Relaxed structures from a DFT study of an O vacancy near the interface of amorphous HfO2 on amorphous InGaZnO4

They can include metastable forms and reference structures, such as a clean host or a free molecule. Learned potentials proposed many of the starting structures, and made any amorphous part.

A reaction's end (Ga20H2Hf40In20O159Zn20), relaxed in r2SCAN:
261
Lattice="11 0 0 0 11 0 0 0 26.3517" pbc="T T T"
O 7.854 1.041 0.028
O 5.969 8.409 0.041
In 1.659 9.336 0.211
O 5.166 0.081 0.426
O 4.244 5.756 0.424
Ga 0.843 4.323 0.742
O 3.366 8.303 0.69
O 10.278 5.539 0.788
In 9.465 2.181 0.94
Zn 5.247 2.022 1.029
O 0.188 7.945 1.07
Zn 6.963 7.535 1.544
O 7.553 9.771 1.51
O 7.147 5.437 1.683
In 4.813 9.582 1.827
O 0.717 10.303 1.817
In 9.657 9.595 1.854
In 1.856 1.05 1.951
O 0.735 2.853 2.009
O 1.788 5.389 1.973
Zn 7.265 0.585 2.116
O 3.652 2.148 2.189
Ga 8.959 5.518 2.235
O 8.79 7.479 2.218
O 6.666 2.421 2.326
In 3.606 6.599 2.3
Ga 0.632 6.807 2.46
O 9.265 0.789 2.598
O 9.203 3.658 2.653
O 5.352 7.758 2.754
O 3.176 10.452 2.831
Zn 2.93 3.752 2.922
Zn 6.194 4.2 2.909
O 1.956 7.845 3.132
O 4.489 4.867 3.417
O 5.815 10.87 3.39
O 10.425 5.95 3.591
Ga 1.577 9.626 3.586
Zn 4.202 0.936 3.738
In 0.087 3.873 3.819
Zn 8.14 2.485 3.919
O 10.343 9.293 3.902
O 1.202 0.618 4.085
O 7.676 6.002 4.488
In 9.128 7.618 4.509
In 10.175 0.375 4.611
O 1.982 4.034 4.59
In 5.797 7.223 4.748
Ga 6.816 10.404 4.841
O 3.667 6.808 4.891
O 7.309 8.684 4.937
O 6.717 3.317 5.007
O 8.144 0.723 5.192
O 10.163 2.635 5.19
O 3.709 1.75 5.394
O 2.053 9.43 5.432
In 3.684 4.788 5.552
Ga 7.267 4.841 5.875
In 2.007 0.625 6.101
Zn 5.391 2.19 6.097
Ga 2.994 7.993 6.091
O 5.961 0.1 6.328
O 5.652 5.653 6.303
O 9.93 7.523 6.458
O 10.958 10.752 6.503
O 4.763 8.457 6.665
Zn 0.392 8.806 6.776
Ga 10.624 3.055 6.943
Ga 7.739 0.985 7.079
O 0.086 4.773 7.38
O 8.337 4.896 7.379
O 1.842 7.429 7.395
Ga 4.876 10.12 7.457
O 0.988 1.927 7.623
O 3.306 4.483 7.584
Ga 9.768 6.096 7.564
O 6.462 2.249 7.707
Zn 5.573 6.988 7.735
O 3.144 10.714 7.697
O 9.187 2.17 7.773
Zn 1.758 5.593 8.047
O 8.471 10.584 8.029
In 10.391 0.405 8.472
O 7.227 7.289 8.689
O 0.59 9.524 8.841
In 7.799 3.47 8.93
O 5.736 10.358 9.048
Zn 2.047 2.253 9.156
Ga 2.379 9.964 9.225
Ga 4.216 4.5 9.271
O 4.549 6.411 9.271
O 10.3 6.633 9.315
In 7.605 9.206 9.298
Zn 5.531 1.363 9.408
O 3.95 2.636 9.538
O 3.639 8.845 9.951
O 6.11 4.449 10.082
O 2.435 5.346 10.122
Ga 10.933 8.279 10.055
O 2.185 0.422 10.291
O 7.173 1.965 10.303
O 10.078 0.946 10.472
In 6.382 6.558 10.529
Ga 3.183 7.091 10.53
O 9.09 3.925 10.56
O 9.335 8.983 10.66
Ga 9.692 5.643 10.761
O 1.374 2.699 10.981
Ga 4.915 9.792 11.022
O 1.42 7.837 11.081
O 6.493 8.722 11.139
In 8.235 0.509 11.324
O 5.092 0.614 11.274
Zn 0.658 0.576 11.527
In 3.421 1.775 11.545
Ga 1.764 4.362 11.636
O 8.235 6.36 11.626
Zn 6.762 3.271 11.735
O 0.039 5.161 11.929
O 4.585 6.666 11.918
O 3.575 3.846 12.119
In 9.879 3.116 12.374
In 8.614 8.377 12.576
O 4.183 9.334 12.701
O 0.505 9.985 12.656
O 7.981 2.085 12.907
Ga 4.529 5.13 12.902
Ga 1.114 8.292 12.938
H 5.817 0.531 13.099
O 8.342 10.457 13.148
O 10.897 1.559 13.271
O 6.236 4.421 13.276
Zn 5.497 8.106 13.29
O 2.846 1.03 13.419
O 10.453 7.463 13.384
O 2.037 6.676 13.488
O 1.331 3.937 13.586
Zn 7.815 5.715 13.617
H 5.756 0.178 13.768
O 7.203 7.53 13.802
Zn 10.306 10.71 13.91
O 9.425 4.531 14.001
Hf 0.248 5.664 14.087
Zn 3.289 10.25 14.1
Hf 1.55 2.139 14.432
Hf 7.615 0.94 14.685
O 4.246 5.393 14.752
O 1.923 8.833 14.802
O 5.792 2.27 15.247
O 4.733 8.073 15.202
Hf 3.001 7.035 15.268
Hf 5.696 4.223 15.476
O 9.188 10.907 15.512
O 0.895 0.368 15.631
O 7.353 5.308 15.725
O 8.6 2.369 15.764
O 6.346 10.839 15.845
O 3.014 2.604 15.89
O 0.247 2.889 15.907
O 1.675 5.542 15.869
O 10.236 6.009 15.901
O 3.765 10.539 16.043
Hf 9.274 4.263 16.211
Hf 4.595 1.257 16.57
Hf 5.648 9.118 16.607
Hf 10.223 1.232 16.666
O 7.466 8.154 16.692
Hf 1.321 9.671 16.67
O 10.825 8.274 17.03
O 2.435 7.778 17.156
Hf 1.792 3.384 17.444
Hf 0.605 6.405 17.416
O 5.538 4.432 17.5
Hf 6.932 6.329 17.602
O 10.824 4.258 17.743
O 5.182 7.332 17.855
Hf 9.03 8.918 17.899
O 10.475 10.588 17.865
O 8.337 4.745 17.964
O 5.921 1.422 18.111
O 9.309 1.961 18.346
O 3.509 2.256 18.31
O 2.32 10.229 18.27
O 1.05 1.813 18.382
O 5.054 9.82 18.503
O 7.918 10.425 18.548
O 2.075 5.171 18.562
O 8.096 7.314 18.937
Hf 3.508 8.422 19.014
Hf 5.366 3.126 19.177
O 10.585 6.226 19.209
Hf 9.619 3.802 19.38
Hf 2.492 0.828 19.569
Hf 9.586 0.425 19.674
O 1.614 7.83 19.681
Hf 6.228 10.997 19.729
O 9.901 8.983 19.866
O 7.137 3.216 20.062
Hf 1.262 5.777 20.35
O 4.832 1.396 20.444
O 0.549 0.207 20.523
O 0.396 3.998 20.611
Hf 9.232 7.021 20.624
O 4.143 7.47 20.647
O 3.024 9.955 20.57
O 4.387 4.088 20.678
O 9.73 2.161 20.796
O 8.827 5.051 20.763
O 7.958 0.22 20.903
Hf 0.762 9.167 21.012
O 2.349 2.067 21.242
O 5.926 9.775 21.403
O 0.025 7.116 21.681
Hf 0.437 2.229 21.836
Hf 7.534 3.893 21.943
Hf 4.374 5.796 21.874
O 7.967 7.818 21.935
O 6.342 5.518 22.028
O 2.285 5.896 22.054
Hf 4.159 2.345 22.305
Hf 4.086 9.287 22.302
Hf 7.88 9.812 22.407
O 10.036 9.651 22.45
O 2.007 8.71 22.555
O 4.064 0.264 22.803
O 6.15 2.625 22.873
O 3.999 4.274 23.243
O 4.929 7.468 23.177
O 8.727 2.786 23.289
O 8.437 5.313 23.283
O 0.638 0.798 23.399
O 0.429 3.374 23.492
Hf 1.323 7.03 23.493
Hf 7.068 6.815 23.604
O 8.482 0.107 23.983
O 7.142 8.851 24.061
O 3.231 2.086 24.239
Hf 9.723 4.229 24.384
Hf 10.36 10.435 24.354
O 6.09 0.344 24.509
O 10.807 6.064 24.485
O 3.814 9.334 24.524
Hf 7.274 2.008 24.594
O 2.771 6.423 24.681
O 5.725 5.78 24.84
O 0.517 8.631 24.841
Hf 4.103 0.28 24.899
Hf 1.216 2.005 25.008
Hf 4.001 4.325 25.253
Hf 4.413 7.439 25.391
O 8.173 6.665 25.454
O 5.494 2.996 25.7
O 8.216 3.591 25.68
Hf 7.213 10.045 25.785
O 10.776 0.754 25.855
O 10.749 3.248 25.948
Hf 9.992 7.277 25.905
O 9.251 9.305 25.89
O 2.231 3.673 26.009
O 2.356 0.433 26.116
Zn 6.979 5.027 26.169

A reaction's end (Ga20H2Hf40In20O159Zn20), relaxed in r2SCAN:
261
Lattice="11 0 0 0 11 0 0 0 26.3517" pbc="T T T"
O 7.915 1.019 0.06
O 6.094 8.361 0.092
In 1.758 9.272 0.255
O 4.423 5.685 0.445
O 5.217 0.061 0.463
Ga 0.882 4.326 0.711
O 3.481 8.238 0.681
In 9.569 2.135 0.903
O 10.368 5.555 0.857
Zn 5.274 1.998 1.016
O 0.234 7.926 1.121
O 7.636 9.759 1.528
Zn 7.006 7.479 1.593
O 7.206 5.404 1.685
In 4.873 9.556 1.83
O 0.768 10.274 1.839
In 1.897 1.031 1.895
In 9.714 9.555 1.854
O 0.767 2.837 1.978
O 1.862 5.372 1.959
Zn 7.308 0.586 2.07
O 3.675 2.139 2.175
Ga 9.018 5.489 2.23
In 3.669 6.587 2.227
O 8.815 7.44 2.284
O 6.655 2.405 2.38
Ga 0.683 6.763 2.49
O 9.301 0.8 2.615
O 9.236 3.634 2.644
O 5.399 7.737 2.774
O 3.218 10.444 2.814
Zn 2.955 3.756 2.867
Zn 6.218 4.199 2.913
O 2.006 7.832 3.133
O 4.517 4.856 3.435
O 5.856 10.857 3.38
O 10.475 5.913 3.626
Ga 1.626 9.625 3.565
Zn 4.242 0.934 3.709
In 0.111 3.825 3.795
Zn 8.154 2.468 3.899
O 10.361 9.284 3.915
O 1.227 0.656 4.066
O 2.004 4.013 4.548
O 7.682 5.993 4.533
In 9.142 7.603 4.503
In 10.197 0.378 4.574
In 5.825 7.217 4.756
Ga 6.851 10.403 4.831
O 3.706 6.837 4.883
O 6.756 3.298 5.048
O 7.325 8.681 4.961
O 8.17 0.714 5.205
O 10.152 2.647 5.188
O 3.739 1.767 5.364
O 2.108 9.489 5.403
In 3.666 4.824 5.501
Ga 7.266 4.833 5.914
In 2.022 0.672 6.069
Zn 5.415 2.19 6.077
Ga 3.01 8.032 6.05
O 5.963 0.127 6.289
O 5.638 5.637 6.302
O 9.909 7.54 6.456
O 10.986 10.748 6.451
O 4.76 8.509 6.647
Zn 0.398 8.806 6.751
Ga 10.553 3.092 6.946
Ga 7.708 1.002 7.085
O 1.819 7.447 7.298
O 0.055 4.802 7.361
O 8.337 4.882 7.404
Ga 4.873 10.169 7.441
O 3.265 4.53 7.504
O 0.951 1.967 7.573
Ga 9.732 6.119 7.565
O 6.419 2.245 7.743
Zn 5.54 7.013 7.694
O 3.151 10.796 7.697
O 9.132 2.184 7.767
Zn 1.719 5.644 8.011
O 8.462 10.588 7.996
In 10.396 0.402 8.369
O 7.198 7.292 8.622
O 0.6 9.546 8.789
In 7.733 3.483 9.021
O 5.78 10.417 8.985
Ga 4.213 4.588 9.148
Zn 1.924 2.375 9.157
O 4.446 6.527 9.196
In 7.551 9.207 9.216
Ga 2.357 10.09 9.236
O 10.277 6.712 9.282
Zn 5.395 1.447 9.393
O 3.82 2.786 9.566
O 6.039 4.561 9.804
O 2.336 5.492 10.011
Ga 10.893 8.364 10.039
O 3.585 8.955 9.974
O 2 0.553 10.238
O 10.088 0.912 10.319
O 7.046 1.981 10.39
O 9.202 3.951 10.448
In 6.284 6.601 10.47
Ga 3.116 7.191 10.494
O 9.256 9.045 10.559
Ga 9.646 5.695 10.701
O 1.23 2.884 10.936
O 6.443 8.771 11.044
O 4.732 0.65 11.052
O 1.364 7.959 11.08
Ga 4.879 9.844 11.063
In 8.354 0.662 11.301
Zn 0.572 0.495 11.529
Ga 1.667 4.558 11.51
O 8.16 6.422 11.501
In 3.223 1.919 11.597
O 4.515 6.748 11.838
O 0.005 5.331 11.903
Zn 6.482 2.823 12.093
O 3.327 4.005 12.217
In 9.984 3.275 12.389
In 8.562 8.428 12.495
O 0.156 9.924 12.594
O 4.254 9.505 12.795
O 8.21 2.15 12.863
Ga 4.404 5.263 12.903
H 5.77 1.566 13.028
Ga 1.012 8.349 12.979
O 8.047 10.479 12.953
O 10.802 1.486 13.068
O 6.103 4.435 13.16
O 2.586 1.149 13.431
Zn 7.674 5.743 13.425
O 1.992 6.723 13.421
O 10.335 7.516 13.397
Zn 5.509 8.289 13.457
O 0.905 3.889 13.697
O 7.174 7.55 13.748
O 9.239 4.713 13.897
Zn 10.029 10.818 13.854
Hf 0.179 5.769 14.133
Zn 3.29 10.426 14.165
Hf 7.152 1.094 14.451
Hf 1.203 2.092 14.539
O 4.304 5.56 14.733
O 1.881 8.91 14.719
H 5.059 2.239 14.953
Hf 3.022 7.19 15.226
O 8.703 0.124 15.333
O 4.734 8.328 15.315
O 7.421 2.838 15.423
Hf 5.715 4.156 15.378
O 0.526 0.307 15.561
O 10.308 2.651 15.612
O 5.914 0.023 15.69
O 1.638 5.779 15.753
O 10.155 5.927 15.937
O 2.48 2.571 16.044
Hf 9.039 4.236 16.024
O 7.083 5.419 15.991
O 3.233 10.828 16.102
Hf 9.876 0.986 16.633
Hf 4.442 1.358 16.621
Hf 1.389 9.757 16.724
Hf 5.865 9.12 16.772
O 7.603 8.225 16.88
O 4.88 3.566 17.038
O 2.481 7.875 17.135
O 10.859 8.222 17.101
Hf 0.63 6.356 17.4
O 0.116 4.172 17.529
Hf 1.967 3.353 17.806
O 5.209 7.438 17.846
O 8.504 4.593 17.898
O 10.582 10.556 17.876
Hf 6.942 6.206 17.963
O 5.885 1.36 18.07
Hf 9.149 8.781 18.139
O 9.304 1.941 18.289
O 3.464 2.048 18.442
O 2.287 10.218 18.414
O 8.071 10.459 18.549
O 2.237 5.251 18.599
O 5.143 9.879 18.571
O 1 2.007 18.895
Hf 3.596 8.439 19.006
Hf 5.309 3.116 19.133
O 8.244 7.194 19.142
Hf 9.959 3.731 19.196
O 5.971 5.027 19.157
O 10.647 6.041 19.263
Hf 9.728 0.411 19.705
O 1.681 7.787 19.717
Hf 6.361 0.206 19.793
Hf 2.588 0.73 19.811
O 10.018 8.971 19.996
O 6.919 2.421 20.187
Hf 1.426 5.81 20.393
O 4.644 1.204 20.476
O 8.71 4.708 20.451
O 4.278 7.43 20.617
O 0.576 0.131 20.695
O 0.503 4.046 20.716
O 3.088 9.844 20.656
O 9.735 2.208 20.76
O 4.294 3.825 20.781
Hf 9.294 6.592 20.873
O 8.167 0.12 20.963
Hf 0.804 9.086 21.086
O 2.346 1.994 21.453
O 6.04 9.831 21.466
Hf 7.649 3.506 21.711
Hf 4.614 5.671 21.708
O 0.159 6.994 21.747
O 7.98 7.751 21.846
Hf 0.44 2.267 21.865
O 6.537 5.197 22.121
O 2.525 5.87 22.06
Hf 4.205 2.295 22.339
Hf 4.228 9.194 22.293
Hf 7.965 9.699 22.403
O 2.116 8.64 22.631
O 10.124 9.494 22.6
O 8.944 5.503 22.816
O 4.073 0.179 22.863
O 6.232 2.437 22.891
O 5.099 7.33 23.102
O 4.172 4.256 23.244
O 8.787 2.82 23.264
O 0.626 0.804 23.455
O 0.463 3.392 23.525
Hf 7.269 6.657 23.524
Hf 1.539 6.936 23.504
O 8.547 0.055 24.023
O 7.283 8.695 24.102
O 3.317 2.084 24.321
Hf 9.714 4.376 24.356
Hf 10.439 10.395 24.391
O 4.007 9.225 24.524
O 6.155 0.278 24.563
Hf 7.367 1.948 24.569
O 0.091 5.992 24.603
O 2.966 6.315 24.733
Hf 4.156 0.206 24.896
O 5.917 5.773 24.857
O 0.634 8.591 24.905
Hf 1.236 2.03 24.999
Hf 4.03 4.303 25.219
O 8.508 6.306 25.21
Hf 4.62 7.374 25.334
O 8.256 3.571 25.605
O 5.596 3.04 25.756
Hf 7.295 9.987 25.783
O 10.83 0.775 25.931
O 10.769 3.3 25.916
Hf 10.153 7.242 25.879
O 9.321 9.22 25.914
O 2.281 3.66 26.024
O 2.404 0.342 26.11
Zn 6.866 4.782 26.248

A reaction's end (Ga20Hf40In20O159Zn20), relaxed in r2SCAN:
259
Lattice="11 0 0 0 11 0 0 0 26.3517" pbc="T T T"
O 7.874 1.06 0.057
O 6.05 8.407 0.109
In 1.722 9.324 0.236
O 4.374 5.718 0.436
O 5.182 0.094 0.463
Ga 0.864 4.348 0.718
O 3.436 8.275 0.67
In 9.534 2.169 0.897
O 10.374 5.607 0.885
Zn 5.233 2.034 0.998
O 0.208 7.972 1.121
O 7.627 9.792 1.533
Zn 6.975 7.508 1.598
O 7.178 5.436 1.692
In 4.841 9.575 1.821
O 0.741 10.306 1.849
In 1.88 1.052 1.909
In 9.693 9.57 1.863
O 0.742 2.849 1.981
O 1.84 5.372 1.988
Zn 7.266 0.609 2.07
O 3.655 2.163 2.195
Ga 8.992 5.523 2.235
In 3.64 6.606 2.213
O 8.784 7.468 2.305
O 6.622 2.433 2.353
Ga 0.652 6.78 2.474
O 9.222 3.674 2.645
O 9.255 0.869 2.652
O 5.359 7.758 2.791
O 3.2 10.456 2.829
Zn 2.951 3.784 2.898
Zn 6.195 4.217 2.912
O 1.986 7.837 3.13
O 5.844 10.869 3.398
O 4.508 4.888 3.465
O 10.459 5.942 3.642
Ga 1.616 9.626 3.579
Zn 4.229 0.948 3.714
In 0.1 3.854 3.794
Zn 8.148 2.456 3.851
O 10.331 9.302 3.927
O 1.225 0.628 4.097
O 7.664 5.994 4.532
In 9.122 7.612 4.522
In 10.193 0.386 4.601
O 1.992 4.002 4.585
In 5.787 7.192 4.763
Ga 6.834 10.388 4.844
O 6.771 3.276 5.027
O 3.669 6.817 4.951
O 7.291 8.661 4.988
O 8.168 0.683 5.232
O 10.193 2.644 5.198
O 3.74 1.742 5.394
O 2.069 9.441 5.436
In 3.649 4.802 5.559
Ga 7.267 4.814 5.891
In 2.024 0.629 6.094
Zn 5.43 2.166 6.071
Ga 2.995 8.011 6.125
O 5.969 0.089 6.332
O 5.64 5.602 6.322
O 9.916 7.527 6.476
O 10.963 10.747 6.5
O 4.758 8.461 6.715
Zn 0.389 8.806 6.777
Ga 10.631 3.063 6.946
Ga 7.738 0.976 7.09
O 0.077 4.777 7.422
O 8.342 4.891 7.391
O 1.821 7.439 7.404
Ga 4.875 10.134 7.473
O 1 1.932 7.61
O 3.281 4.492 7.583
Ga 9.761 6.104 7.586
O 6.465 2.248 7.706
Zn 5.553 6.955 7.736
O 3.141 10.722 7.709
O 9.193 2.166 7.765
Zn 1.744 5.614 8.093
O 8.457 10.593 8.077
In 10.401 0.399 8.445
O 7.203 7.253 8.687
O 0.592 9.541 8.843
In 7.801 3.464 8.931
O 5.746 10.396 9.049
Zn 2.026 2.265 9.171
Ga 4.198 4.516 9.269
O 4.519 6.422 9.27
O 10.262 6.683 9.326
In 7.562 9.175 9.26
Ga 2.377 9.988 9.256
Zn 5.505 1.379 9.433
O 3.936 2.657 9.551
O 6.098 4.449 10.029
O 3.644 8.886 9.988
O 2.396 5.384 10.104
Ga 10.899 8.337 10.08
O 2.169 0.458 10.292
O 7.184 1.939 10.276
O 10.101 0.926 10.418
O 9.078 3.95 10.544
Ga 3.157 7.125 10.541
In 6.338 6.568 10.556
O 9.271 9.03 10.618
Ga 9.65 5.679 10.766
O 1.333 2.74 10.955
O 1.398 7.889 11.072
O 6.486 8.75 11.092
Ga 4.921 9.829 11.09
In 8.313 0.599 11.343
O 5.079 0.656 11.311
Zn 0.66 0.616 11.561
In 3.404 1.819 11.581
Ga 1.703 4.398 11.632
O 8.191 6.395 11.617
Zn 6.699 3.256 11.715
O 0.01 5.216 11.91
O 4.551 6.721 11.892
O 3.494 3.904 12.121
In 9.86 3.202 12.416
In 8.579 8.405 12.561
O 0.318 9.946 12.555
O 4.213 9.395 12.763
O 7.938 2.131 12.873
Ga 4.455 5.198 12.897
Ga 1.077 8.319 12.958
O 8.094 10.466 13.034
O 10.789 1.55 13.212
O 6.158 4.444 13.169
O 2.657 1.008 13.34
O 10.402 7.484 13.363
Zn 5.494 8.198 13.439
O 2.021 6.691 13.454
O 1.2 3.92 13.591
Zn 7.746 5.732 13.684
O 7.192 7.565 13.819
O 9.395 4.574 13.97
Zn 10.349 10.694 13.972
Hf 0.221 5.715 14.12
Zn 3.318 10.32 14.159
Hf 1.441 2.13 14.458
Hf 7.508 0.903 14.591
O 4.25 5.493 14.729
O 1.856 8.858 14.748
Hf 2.988 7.134 15.273
O 4.708 8.229 15.295
Hf 5.65 4.211 15.412
O 9.025 10.848 15.397
O 0.697 0.321 15.534
O 7.334 5.157 15.646
O 8.442 2.329 15.699
O 6.078 10.961 15.687
O 1.636 5.659 15.83
O 2.883 2.623 15.856
O 0.103 2.801 15.927
O 10.181 6.008 15.899
O 3.397 10.722 16.067
Hf 9.178 4.257 16.182
Hf 10.028 1.167 16.587
Hf 4.501 1.3 16.554
Hf 1.313 9.729 16.715
Hf 5.803 9.087 16.751
O 7.5 8.145 16.89
O 2.399 7.857 17.141
O 10.794 8.271 17.12
O 5.368 4.267 17.329
Hf 0.577 6.415 17.436
Hf 1.753 3.365 17.479
O 10.87 4.345 17.646
O 10.473 10.611 17.84
O 8.291 4.637 17.944
O 5.089 7.438 17.88
O 5.833 1.485 18.048
Hf 6.725 6.126 18.143
Hf 9.029 8.792 18.12
O 9.325 2.011 18.292
O 3.454 2.314 18.287
O 2.252 10.274 18.347
O 5.106 9.932 18.528
O 1.013 1.967 18.628
O 2.094 5.161 18.55
O 7.96 10.447 18.57
Hf 3.533 8.517 19.012
Hf 5.208 3.23 19.164
O 8.098 7.21 19.163
Hf 9.805 3.817 19.302
O 10.572 6.134 19.31
Hf 9.646 0.459 19.644
Hf 2.544 0.855 19.682
O 5.818 5.315 19.681
O 1.652 7.79 19.69
Hf 6.298 0.263 19.759
O 9.957 8.909 19.977
O 6.838 2.524 20.17
O 4.549 1.287 20.378
Hf 1.372 5.784 20.371
O 8.604 4.816 20.526
O 0.489 0.182 20.608
O 4.254 7.606 20.65
O 2.987 9.941 20.613
O 0.415 4.046 20.712
O 9.667 2.24 20.763
O 4.154 3.845 20.794
O 8.098 0.188 20.937
Hf 9.245 6.728 20.893
Hf 0.771 9.134 21.04
O 2.254 2.009 21.38
O 5.972 9.933 21.445
Hf 4.659 5.735 21.594
Hf 7.539 3.556 21.743
O 0.147 7.03 21.748
Hf 0.364 2.258 21.874
O 7.883 7.837 21.852
O 2.537 5.944 21.984
Hf 4.114 2.345 22.322
O 6.499 5.213 22.276
Hf 4.167 9.235 22.254
Hf 7.887 9.787 22.398
O 2.065 8.698 22.598
O 10.061 9.555 22.566
O 4.017 0.233 22.839
O 6.152 2.436 22.875
O 8.944 5.643 22.856
O 5.074 7.393 23.087
O 4.138 4.299 23.213
O 8.708 2.9 23.265
O 0.593 0.826 23.446
O 0.399 3.412 23.518
Hf 1.519 6.971 23.453
Hf 7.241 6.727 23.557
O 8.505 0.12 24.013
O 7.245 8.765 24.116
O 3.249 2.127 24.294
Hf 9.676 4.434 24.351
Hf 10.389 10.424 24.373
O 3.951 9.273 24.508
O 6.112 0.313 24.562
Hf 7.3 2.002 24.58
O 0.085 6.03 24.6
O 2.942 6.349 24.702
Hf 4.114 0.249 24.869
O 5.884 5.845 24.882
O 0.604 8.636 24.884
Hf 1.189 2.07 24.999
Hf 3.99 4.355 25.18
O 8.481 6.354 25.259
Hf 4.573 7.425 25.317
O 8.222 3.616 25.613
O 5.556 3.069 25.726
Hf 7.261 10.031 25.79
O 10.784 0.811 25.917
O 10.732 3.349 25.921
Hf 10.145 7.282 25.87
O 9.292 9.258 25.905
O 2.248 3.695 26.008
O 2.371 0.393 26.111
Zn 6.838 4.838 26.247
